Relaxed structures from a DFT study of a free-standing (010) film of 6 cation layers cut from polar orthorhombic (Pca21) HfO2; polar axis c, with 4 H2O taken up on each face per 26 Å² cell

They can include metastable forms, forms that only their symmetry keeps from distorting, and reference structures, such as a clean host or a free molecule. Many lattices were held, and may come from another functional. Learned potentials proposed many of the starting structures, and made any amorphous part.

A film (16 H, 12 Hf and 32 O atoms), relaxed in r2SCAN+rVV10:
60
Lattice="5.0381 0 0 0 5.2247 0 0 0 34.2" pbc="T T F"
H 3.042 1.204 7.011
H 0.524 1.38 7.006
O 3.946 1.25 7.388
O 1.427 1.335 7.384
H 1.4 0.491 7.894
H 3.921 2.097 7.891
H 4.856 3.697 8.951
H 2.338 4.124 8.953
H 4.181 0.587 9.089
H 1.663 2.01 9.088
O 3.997 3.27 9.142
O 1.478 4.551 9.144
O 4.337 0.649 10.059
O 1.818 1.949 10.057
Hf 1.194 0.155 10.957
Hf 3.713 2.445 10.957
O 5.009 3.838 11.873
O 2.49 3.987 11.872
O 2.469 1.264 12.325
O 4.989 1.338 12.326
Hf 1.241 2.779 13.253
Hf 3.76 5.048 13.253
O 3.107 3.275 14.208
O 0.588 4.553 14.208
O 3.113 0.664 14.983
O 0.593 1.939 14.983
Hf 1.253 0.17 15.939
Hf 3.772 2.434 15.94
O 5.029 3.848 16.887
O 2.51 3.982 16.887
O 5.03 1.235 17.314
O 2.51 1.369 17.314
Hf 1.253 2.783 18.262
Hf 3.772 5.047 18.262
O 3.112 3.278 19.219
O 0.593 4.552 19.219
O 3.107 0.664 19.994
O 0.587 1.942 19.993
Hf 1.24 0.169 20.949
Hf 3.759 2.437 20.949
O 2.469 3.879 21.876
O 4.988 3.953 21.876
O 5.008 1.229 22.329
O 2.489 1.378 22.329
Hf 1.193 2.771 23.245
Hf 3.712 5.061 23.245
O 4.337 3.267 24.144
O 1.817 4.566 24.143
O 3.997 0.665 25.058
O 1.478 1.944 25.058
H 4.181 3.206 25.114
H 1.662 4.628 25.113
H 4.856 1.091 25.249
H 2.337 1.518 25.25
H 1.399 3.114 26.31
H 3.918 4.723 26.309
O 3.944 3.878 26.816
O 1.425 3.961 26.815
H 3.041 3.832 27.194
H 0.521 4.007 27.192

A film (16 H, 12 Hf and 32 O atoms), relaxed in r2SCAN+rVV10:
60
Lattice="5.0381 0 0 0 5.2247 0 0 0 34.2" pbc="T T F"
H 0.623 1.417 7.018
H 3.097 0.914 7.105
H 3.819 4.766 7.124
O 3.969 0.484 7.255
O 1.488 1.407 7.456
H 1.424 0.574 8.004
H 4.847 3.649 8.926
H 2.359 4.152 8.973
H 4.213 0.576 9.073
H 1.66 2.093 9.12
O 3.97 3.267 9.113
O 1.499 4.598 9.12
O 4.348 0.665 10.042
O 1.8 1.993 10.085
Hf 3.723 2.462 10.927
Hf 1.199 0.172 10.962
O 5.018 3.853 11.857
O 2.501 4.006 11.861
O 2.482 1.278 12.318
O 4.998 1.35 12.312
Hf 1.252 2.792 13.238
Hf 3.769 5.061 13.242
O 3.116 3.288 14.196
O 0.599 4.566 14.193
O 3.122 0.677 14.972
O 0.602 1.952 14.968
Hf 1.262 0.184 15.926
Hf 3.781 2.447 15.927
O 5.038 3.861 16.874
O 2.518 3.994 16.875
O 0 1.249 17.301
O 2.518 1.382 17.302
Hf 1.262 2.797 18.249
Hf 3.781 5.06 18.249
O 3.122 3.291 19.206
O 0.603 4.566 19.206
O 3.118 0.677 19.981
O 0.598 1.955 19.981
Hf 1.252 0.182 20.936
Hf 3.771 2.451 20.936
O 2.482 3.892 21.864
O 5.001 3.966 21.864
O 5.021 1.242 22.316
O 2.501 1.391 22.316
Hf 1.206 2.784 23.233
Hf 3.725 5.075 23.232
O 4.349 3.281 24.132
O 1.829 4.58 24.13
O 4.009 0.679 25.045
O 1.49 1.959 25.047
H 4.193 3.22 25.101
H 1.673 4.643 25.1
H 4.868 1.106 25.236
H 2.35 1.532 25.238
H 1.411 3.132 26.297
H 3.928 4.739 26.295
O 3.955 3.895 26.804
O 1.435 3.981 26.799
H 3.051 3.851 27.182
H 0.531 4.026 27.176

A film (16 H, 12 Hf and 32 O atoms), relaxed in r2SCAN+rVV10:
60
Lattice="5.0381 0 0 0 5.2247 0 0 0 34.2" pbc="T T F"
H 4.885 0.907 7.045
H 2.317 1.419 7.028
H 4.092 4.793 7.024
O 4.006 0.506 7.23
O 1.44 1.417 7.444
H 1.491 0.586 7.999
H 4.834 3.623 8.911
H 2.358 4.159 8.961
H 4.171 0.549 9.082
H 1.66 2.086 9.116
O 3.954 3.257 9.111
O 1.498 4.608 9.11
O 4.322 0.652 10.045
O 1.778 1.994 10.086
Hf 3.706 2.456 10.927
Hf 1.183 0.165 10.956
O 5.002 3.848 11.855
O 2.484 4 11.857
O 2.463 1.271 12.315
O 4.981 1.345 12.308
Hf 1.235 2.787 13.235
Hf 3.753 5.056 13.238
O 3.101 3.282 14.192
O 0.584 4.561 14.19
O 3.107 0.671 14.969
O 0.587 1.947 14.965
Hf 1.246 0.178 15.923
Hf 3.765 2.442 15.923
O 5.023 3.855 16.87
O 2.504 3.989 16.871
O 5.023 1.243 17.297
O 2.504 1.377 17.298
Hf 1.247 2.791 18.245
Hf 3.765 5.054 18.245
O 3.105 3.285 19.202
O 0.586 4.56 19.202
O 3.1 0.671 19.977
O 0.58 1.95 19.977
Hf 1.233 0.177 20.932
Hf 3.752 2.445 20.932
O 2.461 3.886 21.859
O 4.98 3.96 21.86
O 5 1.236 22.312
O 2.481 1.385 22.312
Hf 1.185 2.778 23.228
Hf 3.704 5.068 23.228
O 4.33 3.275 24.128
O 1.81 4.573 24.126
O 3.989 0.673 25.04
O 1.471 1.951 25.041
H 4.173 3.214 25.097
H 1.653 4.635 25.096
H 4.849 1.098 25.231
H 2.33 1.525 25.232
H 1.39 3.121 26.291
H 3.908 4.734 26.291
O 3.934 3.889 26.8
O 1.414 3.969 26.795
H 3.029 3.843 27.176
H 0.51 4.014 27.171

A film (16 H, 12 Hf and 32 O atoms), relaxed in r2SCAN+rVV10:
60
Lattice="5.0381 0 0 0 5.2247 0 0 0 34.2" pbc="T T F"
H 0.12 1.276 7.001
H 2.639 1.314 6.998
O 1.726 1.298 7.359
O 4.246 1.293 7.362
H 1.698 0.459 7.879
H 4.217 2.135 7.876
H 3.275 3.816 8.869
H 0.754 4.01 8.873
H 4.266 0.632 9.064
H 1.748 1.969 9.063
O 4.039 3.267 9.136
O 1.519 4.559 9.138
O 4.313 0.664 10.047
O 1.794 1.939 10.046
Hf 1.168 0.156 10.952
Hf 3.687 2.449 10.951
O 4.99 3.841 11.874
O 2.471 3.989 11.874
O 2.452 1.271 12.318
O 4.971 1.335 12.318
Hf 1.222 2.781 13.251
Hf 3.741 5.05 13.251
O 3.087 3.278 14.209
O 0.568 4.554 14.208
O 3.091 0.668 14.98
O 0.572 1.939 14.98
Hf 1.234 0.172 15.938
Hf 3.753 2.436 15.938
O 5.011 3.848 16.887
O 2.492 3.984 16.887
O 5.011 1.236 17.313
O 2.492 1.372 17.313
Hf 1.234 2.784 18.261
Hf 3.753 5.049 18.261
O 3.091 3.281 19.22
O 0.572 4.552 19.22
O 3.086 0.666 19.991
O 0.567 1.942 19.991
Hf 1.221 0.17 20.948
Hf 3.74 2.439 20.948
O 2.452 3.885 21.881
O 4.971 3.949 21.882
O 4.989 1.231 22.326
O 2.47 1.379 22.326
Hf 1.167 2.771 23.248
Hf 3.685 5.064 23.248
O 4.312 3.28 24.153
O 1.792 4.556 24.152
O 4.036 0.66 25.062
O 1.518 1.952 25.064
H 4.263 3.248 25.136
H 1.744 4.588 25.135
H 3.271 1.208 25.328
H 0.754 1.403 25.33
H 1.692 3.085 26.322
H 4.212 4.757 26.321
O 1.72 3.928 26.836
O 4.239 3.918 26.84
H 0.113 3.902 27.202
H 2.632 3.944 27.199

A film (16 H, 12 Hf and 32 O atoms), relaxed in r2SCAN+rVV10:
60
Lattice="5.0381 0 0 0 5.2247 0 0 0 35.2" pbc="T T F"
H 1.65 5.044 6.988
O 1.553 0.549 7.605
H 2.479 0.841 7.82
H 4.87 1.108 8.025
O 3.989 1.238 8.417
H 4.025 2.08 8.967
H 1.427 4.956 9.335
H 3.284 3.817 9.936
H 4.144 0.546 10.14
O 4.007 3.184 10.133
O 1.662 4.579 10.198
H 1.421 2.647 10.447
O 4.293 0.649 11.099
O 1.718 2.037 11.143
Hf 1.164 0.173 11.957
Hf 3.685 2.466 11.988
O 4.997 3.861 12.883
O 2.477 4.009 12.887
O 2.458 1.269 13.338
O 4.972 1.352 13.345
Hf 1.228 2.792 14.261
Hf 3.748 5.063 14.269
O 3.099 3.282 15.215
O 0.579 4.563 15.222
O 3.104 0.675 15.998
O 0.585 1.951 15.994
Hf 1.244 0.182 16.952
Hf 3.764 2.447 16.951
O 5.021 3.859 17.9
O 2.502 3.993 17.898
O 5.021 1.247 18.325
O 2.502 1.382 18.327
Hf 1.245 2.795 19.274
Hf 3.764 5.059 19.274
O 3.103 3.291 20.232
O 0.584 4.563 20.232
O 3.1 0.677 21.004
O 0.58 1.953 21.004
Hf 1.235 0.18 21.961
Hf 3.754 2.45 21.961
O 2.467 3.896 22.894
O 4.986 3.959 22.894
O 5.005 1.241 23.338
O 2.486 1.389 23.338
Hf 1.182 2.781 24.26
Hf 3.701 5.074 24.26
O 4.329 3.292 25.167
O 1.809 4.564 25.165
O 4.052 0.672 26.073
O 1.534 1.96 26.075
H 4.281 3.262 26.15
H 1.762 4.595 26.148
H 3.286 1.22 26.338
H 0.769 1.412 26.34
H 1.708 3.09 27.332
H 4.228 4.773 27.332
O 1.737 3.933 27.846
O 4.256 3.933 27.852
H 0.131 3.915 28.212
H 2.65 3.951 28.208

A film (16 H, 12 Hf and 32 O atoms), relaxed in r2SCAN+rVV10:
60
Lattice="5.0381 0 0 0 5.2247 0 0 0 34.3" pbc="T T F"
H 0.124 1.284 7.027
H 2.643 1.317 7.023
O 1.73 1.299 7.383
O 4.25 1.303 7.388
H 1.703 0.459 7.903
H 4.222 2.146 7.902
H 3.284 3.823 8.895
H 0.763 4.014 8.898
H 4.277 0.64 9.087
H 1.758 1.972 9.085
O 4.049 3.275 9.16
O 1.529 4.561 9.162
O 4.325 0.671 10.07
O 1.807 1.943 10.067
Hf 1.179 0.161 10.975
Hf 3.698 2.454 10.974
O 5.002 3.846 11.896
O 2.483 3.994 11.896
O 2.464 1.277 12.34
O 4.983 1.339 12.341
Hf 1.233 2.786 13.273
Hf 3.752 5.055 13.274
O 3.097 3.283 14.23
O 0.578 4.559 14.23
O 3.102 0.673 15.002
O 0.583 1.945 15.001
Hf 1.244 0.177 15.96
Hf 3.763 2.441 15.96
O 5.021 3.854 16.908
O 2.502 3.989 16.908
O 5.02 1.242 17.334
O 2.501 1.377 17.334
Hf 1.243 2.79 18.282
Hf 3.762 5.055 18.283
O 3.1 3.286 19.241
O 0.582 4.559 19.238
O 3.097 0.671 20.014
O 0.575 1.948 20.012
Hf 1.228 0.175 20.967
Hf 3.75 2.447 20.97
O 2.458 3.892 21.903
O 4.978 3.957 21.894
O 4.998 1.234 22.347
O 2.479 1.385 22.345
Hf 3.688 5.069 23.248
Hf 1.176 2.77 23.285
O 4.284 3.257 24.131
O 1.771 4.582 24.153
O 4.014 0.641 25.096
O 1.523 1.993 25.097
H 4.192 3.171 25.103
H 1.668 4.676 25.12
H 3.242 1.201 25.326
H 0.742 1.477 25.37
H 4.114 4.675 26.213
O 4.096 3.847 26.775
O 1.617 4.723 27.033
H 4.981 3.869 27.177
H 2.491 4.293 27.173
H 1.743 0.421 27.277
